Relaxed structures from a DFT study of Cu on Pt's site in Pt (Fm-3m)

They can include metastable forms and reference structures, such as a clean host or a free molecule. Learned potentials proposed many of the starting structures, and made any amorphous part.

A periodic cell (CuPt107, net moment 24.7 μB), relaxed in r2SCAN:
108
Lattice="0 0 11.821 11.821 0 0 0 11.821 0" pbc="T T T"
Pt 0.002 0 0
Pt 3.939 0 0
Cu 7.881 0 0
Pt 5.938 1.942 0
Pt 9.823 1.942 0
Pt 1.97 1.974 0
Pt 0.008 3.948 0
Pt 3.933 3.948 0
Pt 7.881 3.942 0
Pt 1.97 5.91 0
Pt 5.907 5.91 0
Pt 9.854 5.91 0
Pt 0.008 7.873 0
Pt 3.933 7.873 0
Pt 7.881 7.879 0
Pt 1.97 9.847 0
Pt 5.938 9.879 0
Pt 9.823 9.879 0
Pt 5.938 0 1.942
Pt 9.823 0 1.942
Pt 7.881 1.942 1.942
Pt 7.881 9.879 1.942
Pt 1.97 0 1.974
Pt 3.953 1.96 1.96
Pt 11.808 1.96 1.96
Pt 1.97 3.936 1.974
Pt 5.92 3.927 1.96
Pt 9.841 3.927 1.96
Pt 3.944 5.91 1.974
Pt 7.881 5.91 1.974
Pt 11.817 5.91 1.974
Pt 1.97 7.885 1.974
Pt 5.92 7.894 1.96
Pt 9.841 7.894 1.96
Pt 3.953 9.861 1.96
Pt 11.808 9.861 1.96
Pt 0.008 0 3.948
Pt 3.933 0 3.948
Pt 7.881 0 3.942
Pt 1.97 1.974 3.936
Pt 5.92 1.96 3.927
Pt 9.841 1.96 3.927
Pt 3.948 3.933 3.933
Pt 7.881 3.948 3.948
Pt 11.813 3.933 3.933
Pt 1.97 5.91 3.94
Pt 5.907 5.91 3.936
Pt 9.855 5.91 3.936
Pt 3.948 7.888 3.933
Pt 7.881 7.873 3.948
Pt 11.813 7.888 3.933
Pt 1.97 9.847 3.936
Pt 5.92 9.861 3.927
Pt 9.841 9.861 3.927
Pt 1.97 0 5.91
Pt 5.907 0 5.91
Pt 9.854 0 5.91
Pt 3.944 1.974 5.91
Pt 7.881 1.974 5.91
Pt 11.817 1.974 5.91
Pt 1.97 3.94 5.91
Pt 5.907 3.936 5.91
Pt 9.855 3.936 5.91
Pt 0 5.91 5.91
Pt 3.94 5.91 5.91
Pt 7.881 5.91 5.91
Pt 1.97 7.881 5.91
Pt 5.907 7.885 5.91
Pt 9.855 7.885 5.91
Pt 3.944 9.847 5.91
Pt 7.881 9.847 5.91
Pt 11.817 9.847 5.91
Pt 0.008 0 7.873
Pt 3.933 0 7.873
Pt 7.881 0 7.879
Pt 1.97 1.974 7.885
Pt 5.92 1.96 7.894
Pt 9.841 1.96 7.894
Pt 3.948 3.933 7.888
Pt 7.881 3.948 7.873
Pt 11.813 3.933 7.888
Pt 1.97 5.91 7.881
Pt 5.907 5.91 7.885
Pt 9.855 5.91 7.885
Pt 3.948 7.888 7.888
Pt 7.881 7.873 7.873
Pt 11.813 7.888 7.888
Pt 1.97 9.847 7.885
Pt 5.92 9.861 7.894
Pt 9.841 9.861 7.894
Pt 1.97 0 9.847
Pt 1.97 3.936 9.847
Pt 3.944 5.91 9.847
Pt 7.881 5.91 9.847
Pt 11.817 5.91 9.847
Pt 1.97 7.885 9.847
Pt 5.938 0 9.879
Pt 9.823 0 9.879
Pt 7.881 1.942 9.879
Pt 3.953 1.96 9.861
Pt 11.808 1.96 9.861
Pt 5.92 3.927 9.861
Pt 9.841 3.927 9.861
Pt 5.92 7.894 9.861
Pt 9.841 7.894 9.861
Pt 3.953 9.861 9.861
Pt 7.881 9.879 9.879
Pt 11.808 9.861 9.861
